Relaxed structures from a DFT study of interstitial H in amorphous Ga-Zn oxide (Ga:Zn = 2:1)

They can include metastable forms and reference structures, such as a clean host or a free molecule. Learned potentials proposed many of the starting structures, and made any amorphous part.

A periodic cell (Ga48HO96Zn24, charge +1), relaxed in HSE06:
169
Lattice="12.7984 0 0 0 12.7984 0 0 0 12.7984" pbc="T T T"
Ga 6.529 0.415 0.019
Ga 8.236 3.241 0.038
O 0.454 0.426 0.113
Ga 12.549 4.705 0.137
O 7.683 9.3 0.113
O 10.351 1.467 0.409
O 6.592 4.166 0.441
O 5.274 11.142 0.735
Zn 12.52 7.897 0.844
Ga 9.635 12.613 0.846
O 8.98 6.564 0.915
Ga 3.458 1.411 0.981
O 9.691 4.044 0.987
Ga 4.561 7.494 1.045
O 5.33 1.429 1.107
O 12.36 3.124 1.225
Zn 3.011 4.614 1.172
Zn 7.172 5.87 1.237
O 7.815 12.588 1.219
Zn 9.017 8.49 1.401
Ga 6.492 9.953 1.406
O 12.075 5.991 1.538
O 2.498 2.81 1.669
O 10.92 8.888 1.686
Ga 10.654 2.699 1.766
Ga 6.008 3.006 1.832
O 2.761 12.74 1.784
O 3.864 6.139 2.039
Zn 0.872 12.528 1.975
O 7.748 2.554 2.11
Zn 10.253 5.584 2.131
O 10.719 12.005 2.094
O 5.628 8.502 2.2
O 1.065 7.818 2.288
Zn 4.04 11.502 2.283
Ga 11.478 10.467 2.544
O 0.506 10.668 2.498
Ga 0.928 2.794 2.579
O 7.554 10.489 2.823
O 4.814 3.737 2.996
O 3.431 9.802 3.001
Ga 7.16 12.285 2.959
O 0.28 1.186 3.057
O 6.686 5.819 3.058
Ga 1.65 9.341 3.104
Ga 0.454 6.266 3.151
O 0.582 4.391 3.408
O 10.283 2.287 3.478
O 8.638 8.061 3.464
O 5.396 12.3 3.462
Ga 4.904 5.683 3.57
Zn 10.563 8.145 3.676
Ga 8.448 2.31 3.786
O 9.595 5.382 3.947
Ga 4.777 8.932 3.916
O 8.115 0.488 4.093
Ga 8.028 6.373 4.145
O 11.84 6.907 4.24
O 10.97 9.918 4.242
Zn 11.638 1.172 4.265
O 4.533 7.28 4.611
Zn 7.704 9.455 4.56
Ga 4.095 3.201 4.663
O 1.564 6.222 4.743
O 2.29 2.95 4.772
O 1.693 9.198 4.944
O 2.776 12.47 5.012
Ga 4.584 12.782 5.025
O 7.759 3.302 5.099
O 5.846 9.819 5.095
O 5.115 1.785 5.231
Ga 10.935 5.65 5.225
Ga 1.161 4.439 5.284
O 4.484 4.897 5.272
Zn 1.844 1.232 5.709
O 7.414 6.837 5.743
O 10.586 12.324 5.698
Zn 8.606 12.444 5.726
O 12.732 1.425 5.841
Zn 2.011 10.912 5.798
O 12.081 4.41 5.861
Ga 1.472 7.666 5.868
Ga 11.206 10.569 5.899
Ga 6.76 2.353 6.231
Ga 4.285 6.456 6.294
O 8.005 10.63 6.336
O 0.102 10.855 6.484
O 10.165 6.625 6.635
O 5.112 12.259 6.699
Ga 6.065 10.684 6.83
Ga 11.591 0.516 6.895
O 7.741 0.912 6.916
O 1.787 4.571 7.087
O 2.813 7.218 7.083
Ga 8.37 6.435 7.19
O 0.177 7.543 7.201
O 10.424 9.585 7.26
O 10.466 1.845 7.428
Zn 11.489 3.446 7.369
O 2.764 1.661 7.457
Ga 11.233 7.912 7.516
O 5.744 2.931 7.604
Zn 4.65 1.257 7.695
O 5.425 6.367 7.75
O 5.021 9.323 7.762
O 2.369 10.767 7.804
Zn 1.443 6.208 8.139
Ga 8.987 1.141 8.237
Ga 2.058 3.158 8.172
Ga 8.698 10.683 8.177
Ga 0.624 11.042 8.238
O 8.06 5.007 8.264
O 7.915 7.898 8.332
O 12.495 12.666 8.332
Zn 6.055 4.638 8.441
Ga 6.027 7.931 8.497
O 6.87 11.15 8.568
O 9.646 12.228 8.645
O 0.225 2.843 8.729
Ga 3.608 9.951 8.835
O 10.763 4.333 9.02
O 10.914 7.588 9.294
O 8.396 2.328 9.439
Ga 0.185 1.181 9.537
Ga 9.007 4.056 9.519
O 5.23 0.955 9.618
Ga 9.223 8.12 9.689
O 0.724 5.597 9.844
O 12.746 10.484 9.848
Ga 5.816 11.989 9.83
O 2.748 3.377 9.868
O 9.035 9.917 9.895
Ga 12.293 4.194 9.983
O 2.597 8.781 9.961
Zn 11.102 11.795 9.981
O 1.745 0.52 10.123
Zn 6.602 2.296 10.244
O 4.359 10.943 10.196
O 6.089 4.167 10.314
O 5.624 8.13 10.276
Zn 3.468 1.627 10.363
Zn 12.304 7.035 10.586
O 11.588 0.799 10.652
O 3.807 5.979 10.809
Ga 3.878 7.762 10.883
Ga 1.155 9.609 11.004
O 8.678 7.194 11.128
Ga 2.551 4.667 11.188
O 8.817 4.348 11.353
O 6.763 12.015 11.4
H 9.351 12.719 11.4
O 12.491 3.266 11.533
Zn 8.142 10.65 11.469
O 11.386 5.705 11.741
Zn 6.939 7.828 11.675
Ga 5.337 4.896 11.779
O 0.195 8.319 11.829
Ga 1.816 12.643 11.84
O 9.665 11.925 11.86
O 7.447 1.808 12.012
O 2.06 10.84 12.01
O 3.419 0.751 12.077
Ga 9.588 5.861 12.055
Zn 4.028 10.549 12.133
Ga 12.007 1.611 12.28
O 3.915 3.911 12.373
O 3.849 8.554 12.549
O 1.519 5.128 12.662
O 5.846 6.583 12.726

A periodic cell (Ga48HO96Zn24, charge -1), relaxed in r2SCAN:
169
Lattice="12.7984 0 0 0 12.7984 0 0 0 12.7984" pbc="T T T"
Ga 6.594 0.468 0.002
O 0.469 0.461 0.144
O 7.677 9.308 0.119
Ga 12.495 4.673 0.155
O 10.363 1.416 0.349
O 6.591 4.201 0.444
Ga 9.719 12.492 0.723
Zn 12.523 7.865 0.822
O 5.272 11.147 0.761
O 8.981 6.561 0.91
Ga 3.492 1.423 1.026
O 9.714 4.002 0.957
O 5.371 1.452 1.134
Ga 4.556 7.531 1.058
Zn 2.967 4.609 1.206
Zn 7.164 5.911 1.238
O 7.868 12.631 1.203
O 12.348 3.115 1.282
Zn 9.049 8.52 1.334
Ga 6.509 9.969 1.419
O 12.058 5.982 1.568
O 10.949 8.888 1.648
Ga 10.634 2.607 1.748
O 2.479 2.796 1.708
O 2.751 12.755 1.816
Ga 6.018 3.047 1.862
O 3.854 6.151 2.034
Zn 0.852 12.571 2.026
Zn 10.234 5.534 2.119
O 7.749 2.617 2.162
O 5.651 8.503 2.223
O 10.719 12.074 2.166
O 1.055 7.818 2.294
Zn 4.038 11.502 2.277
Ga 11.469 10.497 2.509
O 0.513 10.687 2.494
Ga 0.893 2.77 2.623
O 7.556 10.535 2.834
Ga 7.158 12.339 2.944
O 4.787 3.742 3.028
O 3.431 9.793 2.969
O 6.676 5.81 3.066
Ga 1.644 9.35 3.103
O 0.273 1.17 3.199
Ga 0.457 6.264 3.167
O 0.638 4.404 3.422
O 8.657 8.085 3.377
O 10.284 2.277 3.49
O 5.369 12.318 3.475
Ga 4.88 5.68 3.575
Zn 10.587 8.108 3.612
Ga 8.452 2.353 3.828
O 9.57 5.369 3.94
Ga 4.779 8.95 3.922
O 8.053 0.543 4.134
Ga 8.036 6.43 4.104
O 10.978 9.879 4.188
Zn 11.546 1.039 4.349
O 11.838 6.884 4.264
Zn 7.734 9.467 4.549
O 4.525 7.289 4.611
Ga 4.083 3.188 4.731
O 2.269 2.924 4.844
O 1.582 6.239 4.768
O 1.742 9.199 4.945
Ga 4.525 0.001 5.04
O 5.852 9.839 5.085
O 2.693 12.518 5.068
O 7.799 3.325 5.189
Ga 10.926 5.598 5.225
O 5.126 1.78 5.265
Ga 1.18 4.45 5.311
O 4.469 4.91 5.292
O 10.614 12.325 5.555
O 7.453 7.053 5.673
Zn 1.638 1.231 5.806
Zn 1.958 10.929 5.82
Zn 8.623 12.507 5.751
O 12.105 4.395 5.877
Ga 1.493 7.684 5.897
Ga 11.152 10.527 5.856
O 12.499 1.493 6.009
O 8.038 10.653 6.24
Ga 6.814 2.347 6.327
Ga 4.298 6.481 6.306
O 0.043 10.644 6.504
O 10.17 6.578 6.623
O 5.088 12.255 6.712
Ga 6.111 10.715 6.809
O 7.768 0.895 7.003
Ga 11.381 0.319 7.104
O 1.821 4.579 7.118
Ga 8.367 6.613 7.146
O 2.834 7.233 7.121
O 10.325 9.41 7.097
Zn 11.588 3.159 7.235
O 0.209 7.498 7.235
O 2.76 1.654 7.461
Ga 11.256 7.849 7.49
O 5.672 3.015 7.572
Zn 4.644 1.277 7.69
O 10.412 1.739 7.733
O 5.487 6.425 7.72
O 5.038 9.362 7.742
O 2.34 10.709 7.784
Ga 8.847 10.618 8.053
O 0.083 12.719 8.101
Ga 2.097 3.155 8.205
Zn 1.477 6.198 8.177
Ga 0.573 10.955 8.25
O 8.04 5.298 8.33
O 7.944 8.091 8.299
O 10.188 11.92 8.257
Zn 6.114 4.683 8.441
Ga 8.857 1.104 8.538
Ga 6.054 7.999 8.492
O 6.983 11.14 8.513
O 0.273 2.804 8.749
Ga 3.632 10.003 8.818
O 10.82 4.372 8.923
O 8.163 2.7 9.141
O 10.94 7.592 9.291
Ga 9.063 4.225 9.426
Ga 0.262 1.076 9.474
O 5.285 0.977 9.598
Ga 9.267 8.208 9.688
H 8.52 0.226 9.787
Ga 5.947 12.015 9.788
O 2.8 3.386 9.896
Ga 12.303 4.134 9.924
O 0.773 5.549 9.887
O 9.135 10.015 9.863
O 12.756 10.448 9.881
O 2.634 8.821 9.956
O 1.824 0.565 10.196
Zn 6.588 2.399 10.21
O 4.438 10.993 10.153
Zn 10.812 11.7 10.225
O 6.019 4.252 10.319
O 5.637 8.141 10.275
Zn 3.537 1.637 10.407
O 11.647 0.697 10.568
Zn 12.34 7.028 10.58
O 3.76 6.022 10.857
Ga 3.886 7.805 10.892
Ga 1.186 9.629 11.012
O 8.692 7.287 11.124
Ga 2.502 4.692 11.196
O 8.831 4.426 11.303
O 6.754 11.988 11.443
O 12.38 3.271 11.54
Zn 8.261 10.761 11.505
Zn 6.94 7.895 11.683
Ga 5.293 4.948 11.802
O 11.393 5.781 11.781
O 0.291 8.275 11.834
Ga 1.854 12.663 11.897
O 7.436 1.885 11.954
Ga 9.592 5.932 12.027
O 2.115 10.855 12.022
O 9.943 11.499 12.019
O 3.494 0.741 12.123
Zn 4.101 10.619 12.088
Ga 11.978 1.544 12.185
O 3.888 3.935 12.408
O 3.877 8.61 12.556
O 1.474 5.099 12.696
O 5.845 6.627 12.733
Ga 8.243 3.309 12.77

A periodic cell (Ga48HO96Zn24, charge -1), relaxed in HSE06:
169
Lattice="12.7984 0 0 0 12.7984 0 0 0 12.7984" pbc="T T T"
Ga 6.613 0.486 0.001
O 0.469 0.467 0.142
O 7.672 9.303 0.126
Ga 12.496 4.678 0.151
O 10.376 1.405 0.353
O 6.595 4.199 0.445
Ga 9.72 12.488 0.719
Zn 12.531 7.872 0.829
O 5.26 11.12 0.766
O 8.98 6.557 0.905
Ga 3.49 1.417 1.028
O 9.703 3.989 0.96
O 5.37 1.456 1.115
Ga 4.559 7.521 1.057
Zn 2.967 4.606 1.206
Zn 7.163 5.904 1.241
O 7.868 12.627 1.202
O 12.337 3.127 1.281
Zn 9.051 8.514 1.34
Ga 6.501 9.958 1.42
O 12.064 5.981 1.566
Ga 10.63 2.6 1.742
O 2.484 2.792 1.712
O 10.951 8.89 1.653
O 2.758 12.757 1.826
Ga 6.018 3.042 1.855
O 3.861 6.147 2.035
Zn 0.86 12.572 2.028
Zn 10.237 5.527 2.109
O 7.739 2.604 2.163
O 5.639 8.499 2.222
O 10.711 12.051 2.15
O 1.058 7.818 2.305
Zn 4.041 11.498 2.284
Ga 11.479 10.493 2.51
O 0.518 10.682 2.488
Ga 0.889 2.777 2.604
O 7.538 10.532 2.832
Ga 7.155 12.333 2.939
O 4.799 3.741 3.027
O 3.429 9.793 2.992
O 6.679 5.821 3.068
Ga 1.644 9.35 3.109
O 0.27 1.183 3.185
Ga 0.452 6.265 3.168
O 0.665 4.408 3.409
O 8.661 8.087 3.384
O 10.279 2.268 3.479
O 5.371 12.326 3.476
Ga 4.887 5.681 3.574
Zn 10.591 8.127 3.624
Ga 8.45 2.335 3.817
O 9.575 5.38 3.935
Ga 4.778 8.944 3.925
O 8.057 0.528 4.125
Ga 8.043 6.431 4.101
O 11.011 9.887 4.196
O 11.829 6.876 4.252
Zn 11.56 1.065 4.359
O 4.526 7.286 4.61
Zn 7.723 9.47 4.551
Ga 4.085 3.194 4.723
O 1.564 6.239 4.773
O 2.277 2.934 4.858
O 1.728 9.199 4.948
Ga 4.527 0.008 5.038
O 5.846 9.829 5.092
O 2.701 12.518 5.084
O 7.804 3.308 5.174
Ga 10.926 5.599 5.222
O 5.12 1.787 5.264
Ga 1.177 4.449 5.307
O 4.464 4.913 5.282
O 10.622 12.321 5.567
O 7.466 7.035 5.674
Zn 8.631 12.506 5.747
Zn 1.657 1.241 5.817
Zn 1.963 10.923 5.834
O 12.097 4.382 5.855
Ga 1.489 7.683 5.894
Ga 11.164 10.529 5.866
O 12.509 1.487 6.017
Ga 6.816 2.347 6.313
Ga 4.294 6.478 6.3
O 8.03 10.657 6.253
O 0.048 10.653 6.521
O 10.175 6.573 6.625
O 5.099 12.263 6.7
Ga 6.109 10.721 6.812
O 7.779 0.907 6.99
Ga 11.387 0.318 7.105
O 1.801 4.573 7.12
Ga 8.374 6.602 7.145
O 2.829 7.224 7.108
O 10.327 9.409 7.089
Zn 11.593 3.161 7.241
O 0.201 7.501 7.223
O 2.764 1.668 7.48
Ga 11.252 7.852 7.488
O 5.69 3.01 7.565
Zn 4.651 1.284 7.688
O 10.416 1.734 7.727
O 5.479 6.426 7.713
O 5.047 9.369 7.755
O 2.349 10.714 7.797
Ga 8.832 10.638 8.061
O 0.073 12.716 8.115
Ga 2.091 3.164 8.213
Zn 1.456 6.196 8.163
O 8.049 5.282 8.317
O 7.938 8.065 8.301
Ga 0.585 10.961 8.259
O 10.188 11.915 8.259
Zn 6.119 4.683 8.438
Ga 8.858 1.115 8.524
Ga 6.051 7.991 8.488
O 6.973 11.163 8.514
O 0.273 2.804 8.759
Ga 3.639 10.006 8.828
O 10.822 4.362 8.931
O 8.177 2.696 9.158
O 10.932 7.602 9.286
Ga 9.067 4.224 9.425
Ga 0.26 1.078 9.475
O 5.276 0.98 9.603
Ga 9.259 8.211 9.678
H 8.523 0.221 9.77
Ga 5.942 12.024 9.797
O 2.785 3.387 9.905
Ga 12.306 4.135 9.928
O 0.751 5.556 9.877
O 9.096 10.008 9.854
O 12.778 10.44 9.88
O 2.648 8.825 9.965
O 1.812 0.557 10.198
Zn 6.59 2.402 10.207
O 4.446 10.99 10.158
Zn 10.785 11.739 10.225
O 6.016 4.254 10.319
O 5.637 8.128 10.269
Zn 3.52 1.624 10.401
O 11.652 0.711 10.573
Zn 12.331 7.032 10.584
O 3.76 6.019 10.859
Ga 3.892 7.797 10.89
Ga 1.191 9.625 11.014
O 8.697 7.296 11.12
Ga 2.518 4.685 11.207
O 8.834 4.441 11.299
O 6.749 12.004 11.45
O 12.371 3.276 11.542
Zn 8.248 10.759 11.51
Zn 6.941 7.888 11.68
Ga 5.297 4.951 11.799
O 11.387 5.786 11.789
O 0.292 8.278 11.835
Ga 1.845 12.66 11.897
O 7.446 1.897 11.955
Ga 9.591 5.944 12.021
O 2.111 10.856 12.021
O 9.926 11.508 12.009
O 3.465 0.753 12.128
Zn 4.091 10.604 12.091
Ga 11.981 1.55 12.188
O 3.898 3.946 12.412
O 3.878 8.59 12.554
O 1.475 5.085 12.689
O 5.847 6.62 12.732
Ga 8.243 3.325 12.758

A periodic cell (Ga48HO96Zn24, charge -1), relaxed in r2SCAN:
169
Lattice="12.7984 0 0 0 12.7984 0 0 0 12.7984" pbc="T T T"
O 0.416 0.421 0.148
Ga 8.178 3.209 0.058
O 7.676 9.291 0.1
Ga 6.402 0.395 0.155
Ga 12.572 4.674 0.183
O 10.316 1.452 0.375
O 6.551 4.221 0.429
O 5.362 11.332 0.659
Ga 9.668 12.513 0.722
O 9.713 4.056 0.927
Zn 12.527 7.911 0.886
O 9.006 6.527 0.992
Ga 4.601 7.565 1.003
Ga 3.408 1.46 1.074
Zn 3.018 4.679 1.156
Zn 7.171 5.913 1.231
O 7.833 12.658 1.224
O 5.273 1.483 1.253
O 12.362 3.127 1.28
Zn 9.042 8.473 1.334
Ga 6.545 10.046 1.365
O 12.081 6 1.559
Ga 10.64 2.676 1.734
O 2.455 2.891 1.69
O 10.927 8.903 1.654
Ga 5.972 3.098 1.85
O 2.747 12.791 1.91
O 3.89 6.216 2.014
Zn 0.848 12.542 1.995
O 7.737 2.671 2.082
O 10.693 12.072 2.142
Zn 10.277 5.552 2.179
O 5.657 8.603 2.155
O 1.072 7.837 2.33
Zn 4.051 11.535 2.271
Ga 11.473 10.51 2.505
O 0.523 10.674 2.453
Ga 0.91 2.815 2.658
O 7.599 10.553 2.793
O 4.781 3.824 3.019
O 3.454 9.837 2.989
Ga 7.187 12.344 2.967
O 0.293 1.183 3.115
O 6.68 5.892 3.058
Ga 1.659 9.374 3.137
Ga 0.457 6.276 3.182
O 10.282 2.361 3.472
O 0.497 4.4 3.474
O 8.66 8.085 3.453
O 5.402 12.282 3.474
Ga 4.898 5.751 3.583
Zn 10.587 8.139 3.63
Ga 8.447 2.437 3.766
Ga 4.853 8.993 3.878
O 9.573 5.346 3.961
O 8.058 0.635 4.075
Zn 11.582 1.091 4.232
Ga 8.038 6.419 4.159
O 11.085 9.881 4.191
O 11.828 6.893 4.257
Zn 7.91 9.608 4.547
O 4.561 7.359 4.619
O 2.303 2.992 4.748
Ga 4.11 3.266 4.716
O 1.591 6.223 4.748
Ga 4.55 0.012 5.023
O 1.718 9.227 4.98
O 2.729 12.481 5.041
O 7.701 3.382 5.087
O 5.976 9.84 5.054
O 5.109 1.809 5.226
Ga 10.926 5.616 5.227
Ga 1.14 4.441 5.326
O 4.527 4.968 5.309
O 10.731 12.535 5.485
Zn 8.72 12.61 5.646
Zn 1.815 1.272 5.698
O 12.738 1.64 5.847
O 7.473 6.776 5.798
Ga 10.915 10.612 5.832
Zn 1.836 10.977 5.847
O 12.081 4.428 5.93
Ga 1.533 7.668 5.885
O 8.87 10.707 5.901
Ga 6.764 2.389 6.25
Ga 4.397 6.551 6.343
O 12.685 10.829 6.452
O 10.205 6.532 6.683
O 5.117 12.233 6.678
Ga 11.662 0.581 6.847
Ga 5.757 10.521 6.793
O 7.745 0.925 6.885
O 1.782 4.55 7.11
O 2.847 7.171 7.1
Ga 8.412 6.246 7.231
O 0.248 7.493 7.228
O 10.513 9.454 7.342
O 2.762 1.67 7.431
Zn 11.486 3.395 7.391
O 10.45 1.787 7.52
O 5.716 2.974 7.608
Ga 11.299 7.789 7.556
O 4.692 9.288 7.735
O 7.162 9.76 7.734
Zn 4.624 1.31 7.788
O 5.556 6.517 7.769
O 2.162 10.787 7.833
Ga 8.901 10.375 7.967
O 8.096 4.674 8.104
Ga 2.037 3.131 8.202
Zn 1.494 6.181 8.168
Ga 0.376 10.953 8.228
O 12.574 12.708 8.248
Ga 8.953 1.004 8.277
Zn 6.071 4.72 8.41
Ga 6.243 8.181 8.421
O 8.06 7.456 8.581
O 9.579 12.06 8.576
O 0.212 2.834 8.764
Ga 3.46 10.062 8.869
O 10.757 4.288 9.064
O 11.057 7.469 9.353
Ga 0.145 1.134 9.534
O 8.371 2.17 9.533
Ga 9 3.91 9.517
Ga 5.817 12.056 9.536
O 5.107 1.094 9.725
Ga 9.363 7.991 9.773
O 9.078 9.794 9.841
O 2.762 3.464 9.864
O 0.808 5.547 9.911
O 12.646 10.485 9.916
Ga 12.286 4.171 10.036
O 2.551 8.823 9.998
O 1.735 0.639 10.202
Zn 6.519 2.356 10.245
O 5.713 8.247 10.223
O 4.332 11.041 10.196
O 6.108 4.261 10.289
Zn 10.786 11.755 10.261
Zn 3.442 1.763 10.515
O 11.527 0.772 10.624
Zn 12.401 6.998 10.677
O 3.809 6.086 10.828
Ga 3.964 7.88 10.817
Ga 1.11 9.65 11.028
Ga 2.49 4.796 11.142
H 7.588 12.781 11.059
O 8.79 4.286 11.346
O 8.819 7.21 11.309
O 6.938 12.113 11.356
Zn 8.309 10.538 11.455
O 12.54 3.22 11.572
Zn 7.004 7.823 11.59
Ga 5.311 4.964 11.75
O 11.423 5.62 11.742
O 0.245 8.307 11.892
Ga 1.795 12.675 11.868
O 2.039 10.872 12.048
O 9.833 11.56 11.982
O 7.259 1.817 12.059
Ga 9.621 5.742 12.136
Zn 4.031 10.648 12.087
O 3.408 0.766 12.18
Ga 11.961 1.566 12.243
O 3.881 3.972 12.338
O 3.942 8.668 12.512
O 1.512 5.199 12.69
O 5.877 6.641 12.696

A periodic cell (Ga48HO96Zn24, charge -1), relaxed in HSE06:
169
Lattice="12.7984 0 0 0 12.7984 0 0 0 12.7984" pbc="T T T"
O 0.415 0.426 0.147
Ga 8.173 3.222 0.054
O 7.673 9.292 0.102
Ga 6.421 0.407 0.16
Ga 12.561 4.68 0.18
O 10.33 1.435 0.377
O 6.55 4.218 0.431
O 5.355 11.318 0.669
Ga 9.668 12.505 0.719
O 9.702 4.037 0.931
Zn 12.534 7.912 0.888
O 9.001 6.519 0.98
Ga 4.601 7.557 0.998
Ga 3.404 1.453 1.077
O 5.27 1.484 1.234
Zn 3.01 4.677 1.156
Zn 7.166 5.907 1.235
O 7.835 12.656 1.231
O 12.349 3.143 1.282
Zn 9.046 8.465 1.332
Ga 6.536 10.039 1.361
O 12.084 6 1.562
Ga 10.636 2.661 1.727
O 2.464 2.885 1.702
O 10.929 8.901 1.659
Ga 5.969 3.091 1.843
O 2.747 12.787 1.909
O 3.897 6.212 2.013
Zn 0.847 12.546 2.001
O 7.726 2.664 2.081
O 5.641 8.602 2.148
O 10.688 12.047 2.125
Zn 10.274 5.542 2.165
O 1.074 7.837 2.339
Zn 4.053 11.534 2.277
Ga 11.478 10.503 2.508
O 0.523 10.672 2.458
Ga 0.9 2.822 2.634
O 7.575 10.551 2.791
O 4.796 3.821 3.023
O 3.451 9.837 3.002
Ga 7.178 12.338 2.966
O 0.285 1.199 3.106
O 6.683 5.903 3.061
Ga 1.658 9.375 3.141
Ga 0.451 6.28 3.186
O 10.275 2.349 3.46
O 0.538 4.408 3.462
O 8.664 8.086 3.453
O 5.397 12.298 3.476
Ga 4.903 5.752 3.58
Zn 10.589 8.152 3.638
Ga 8.444 2.419 3.754
Ga 4.85 8.986 3.874
O 9.581 5.359 3.956
O 8.056 0.623 4.068
Ga 8.046 6.42 4.156
O 11.095 9.887 4.197
Zn 11.595 1.122 4.253
O 11.819 6.889 4.251
Zn 7.902 9.611 4.548
O 4.564 7.357 4.615
Ga 4.119 3.271 4.718
O 2.317 3.005 4.778
O 1.57 6.231 4.76
Ga 4.552 0.015 5.029
O 1.71 9.229 4.981
O 5.965 9.834 5.049
O 7.711 3.365 5.076
O 2.734 12.486 5.064
O 5.106 1.811 5.234
Ga 10.929 5.616 5.225
Ga 1.144 4.446 5.325
O 4.522 4.976 5.299
O 10.741 12.532 5.492
Zn 8.732 12.615 5.641
Zn 1.831 1.288 5.716
O 7.498 6.765 5.798
Ga 10.913 10.613 5.836
O 12.743 1.622 5.862
O 12.074 4.409 5.906
Ga 1.53 7.675 5.889
O 8.874 10.712 5.896
Zn 1.835 10.975 5.859
Ga 6.774 2.387 6.242
Ga 4.395 6.552 6.336
O 12.678 10.827 6.47
O 10.22 6.524 6.689
O 5.133 12.226 6.666
Ga 5.759 10.515 6.79
Ga 11.664 0.567 6.856
O 7.763 0.936 6.877
O 1.758 4.552 7.12
O 2.846 7.167 7.09
Ga 8.427 6.25 7.234
O 0.245 7.505 7.231
O 10.5 9.447 7.334
Zn 11.491 3.387 7.387
O 2.767 1.688 7.453
O 10.457 1.776 7.526
O 5.731 2.989 7.589
Ga 11.297 7.794 7.56
O 4.697 9.298 7.743
O 7.169 9.735 7.7
Zn 4.633 1.339 7.791
O 5.56 6.523 7.754
O 2.163 10.782 7.841
Ga 8.892 10.376 7.962
O 8.112 4.686 8.117
Ga 2.033 3.144 8.213
Zn 1.483 6.187 8.163
Ga 0.383 10.95 8.236
Ga 8.954 1.002 8.277
O 12.572 12.699 8.255
Zn 6.09 4.727 8.412
Ga 6.245 8.179 8.414
O 8.062 7.453 8.581
O 9.575 12.057 8.573
O 0.215 2.825 8.77
Ga 3.466 10.07 8.876
O 10.767 4.277 9.068
O 11.049 7.485 9.354
Ga 0.147 1.127 9.531
O 8.379 2.173 9.528
Ga 9.013 3.906 9.518
Ga 5.829 12.055 9.508
O 5.105 1.108 9.721
Ga 9.355 8.001 9.768
O 9.052 9.795 9.834
O 2.743 3.462 9.879
O 0.793 5.547 9.909
O 12.658 10.473 9.915
Ga 12.298 4.159 10.031
O 2.562 8.83 10.004
O 1.725 0.627 10.208
Zn 6.526 2.356 10.247
O 5.713 8.237 10.215
O 4.333 11.047 10.194
O 6.104 4.262 10.292
Zn 10.776 11.763 10.262
Zn 3.431 1.744 10.503
O 11.536 0.769 10.622
Zn 12.387 6.995 10.68
O 3.804 6.088 10.825
Ga 3.969 7.877 10.811
Ga 1.115 9.645 11.031
H 7.575 12.791 11.07
Ga 2.497 4.795 11.15
O 8.791 4.294 11.342
O 8.816 7.22 11.302
O 6.936 12.127 11.382
Zn 8.298 10.55 11.452
O 12.513 3.222 11.576
Zn 6.998 7.824 11.592
Ga 5.311 4.968 11.746
O 11.412 5.631 11.758
O 0.248 8.305 11.89
Ga 1.788 12.671 11.873
O 2.036 10.872 12.046
O 9.827 11.56 11.978
O 7.272 1.823 12.063
Ga 9.612 5.754 12.122
Zn 4.031 10.642 12.078
O 3.381 0.78 12.185
Ga 11.96 1.56 12.236
O 3.884 3.991 12.342
O 3.95 8.655 12.505
O 1.504 5.182 12.684
O 5.876 6.634 12.694
